Relaxed crystal structures

NOBr (P21/c), relaxed in optB86b-vdW:
{"group": "P2_1/c", "cell": {"a": 6.253, "b": 4.489, "c": 9.42, "beta": 113.33}, "sites": [["N", "4e", 0.1956, 0.0808, 0.4235], ["Br", "4e", 0.2165, 0.758, 0.6729], ["O", "4e", 0.3231, 0.2271, 0.9551]]}

SrMg2N2 (P-3m1), relaxed in optB86b-vdW:
{"group": "P-3m1", "cell": {"a": 3.617, "c": 6.352}, "sites": [["Sr", "1a", 0, 0, 0], ["Mg", "2d", "1/3", "2/3", 0.3682], ["N", "2d", "1/3", "2/3", 0.7212]]}

CdCN2 (R-3m), relaxed in optB86b-vdW:
{"group": "R-3m", "cell": {"a": 3.543, "c": 14.6}, "sites": [["Cd", "3a", 0, 0, 0], ["C", "3b", 0, 0, 0.5], ["N", "6c", 0, 0, 0.4154]]}

Li5NCl2 (R-3m), relaxed in optB86b-vdW:
{"group": "R-3m", "cell": {"a": 3.624, "c": 28.521}, "sites": [["Li", "3a", 0, 0, 0], ["Li", "6c", 0, 0, 0.1749], ["Li", "6c", 0, 0, 0.433], ["N", "3b", 0, 0, 0.5], ["Cl", "6c", 0, 0, 0.2818]]}

SrNH (Pnma), relaxed in optB86b-vdW:
{"group": "Pnma", "cell": {"a": 7.492, "b": 3.938, "c": 5.565}, "sites": [["Sr", "4c", 0.1483, 0.25, 0.1906], ["N", "4c", 0.1145, 0.25, 0.734], ["H", "4c", 0.0138, 0.25, 0.6049]]}

NOCl (P21/c), relaxed in optB86b-vdW:
{"group": "P2_1/c", "cell": {"a": 6.55, "b": 6.098, "c": 7.594, "beta": 132.03}, "sites": [["N", "4e", 0.2504, 0.1845, 0.3805], ["Cl", "4e", 0.3056, 0.6406, 0.7308], ["O", "4e", 0.2376, 0.1628, 0.7907]]}

Li3BN2 (P42/mnm), relaxed in optB86b-vdW:
{"group": "P4_2/mnm", "cell": {"a": 4.644, "c": 5.181}, "sites": [["Li", "2a", 0, 0, 0], ["Li", "4d", 0, 0.5, 0.25], ["B", "2b", 0, 0, 0.5], ["N", "4f", 0.295, 0.295, 0]]}

Er2O2(CN2) (P-3m1), relaxed in optB86b-vdW:
{"group": "P-3m1", "cell": {"a": 3.659, "c": 8.127}, "sites": [["Er", "2d", "1/3", "2/3", 0.3234], ["C", "1a", 0, 0, 0], ["O", "2d", "1/3", "2/3", 0.6023], ["N", "2c", 0, 0, 0.1519]]}

TiNBr (Pmmn), relaxed in optB86b-vdW:
{"group": "Pmmn", "origin": 2, "cell": {"a": 3.354, "b": 3.931, "c": 8.332}, "sites": [["Ti", "2a", 0.25, 0.25, 0.0893], ["N", "2b", 0.25, 0.75, 0.0429], ["Br", "2b", 0.25, 0.75, 0.6721]]}

Sr2NCl (R-3m), relaxed in optB86b-vdW:
{"group": "R-3m", "cell": {"a": 3.863, "c": 21.049}, "sites": [["Sr", "6c", 0, 0, 0.2695], ["N", "3a", 0, 0, 0], ["Cl", "3b", 0, 0, 0.5]]}

TaON (P21/c), relaxed in optB86b-vdW:
{"group": "P2_1/c", "cell": {"a": 4.975, "b": 5.045, "c": 5.198, "beta": 99.63}, "sites": [["Ta", "4e", 0.206, 0.0457, 0.2843], ["O", "4e", 0.4368, 0.1729, 0.6543], ["N", "4e", 0.0588, 0.7439, 0.5199]]}

ZrNI (R-3m), relaxed in optB86b-vdW:
{"group": "R-3m", "cell": {"a": 3.719, "c": 31.521}, "sites": [["Zr", "6c", 0, 0, 0.2071], ["N", "6c", 0, 0, 0.1389], ["I", "6c", 0, 0, 0.3896]]}

BaZrN2 (P4/nmm), relaxed in optB86b-vdW:
{"group": "P4/nmm", "origin": 2, "cell": {"a": 4.161, "c": 8.35}, "sites": [["Ba", "2c", 0.25, 0.25, 0.3472], ["Zr", "2c", 0.25, 0.25, 0.9123], ["N", "2a", 0.75, 0.25, 0], ["N", "2c", 0.25, 0.25, 0.6734]]}

NOCl (P21/m), relaxed in optB86b-vdW:
{"group": "P2_1/m", "cell": {"a": 4.029, "b": 5.034, "c": 5.191, "beta": 95.25}, "sites": [["N", "2e", 0.2193, 0.25, 0.2016], ["Cl", "2e", 0.0124, 0.25, 0.7554], ["O", "2e", 0.4988, 0.25, 0.2277]]}
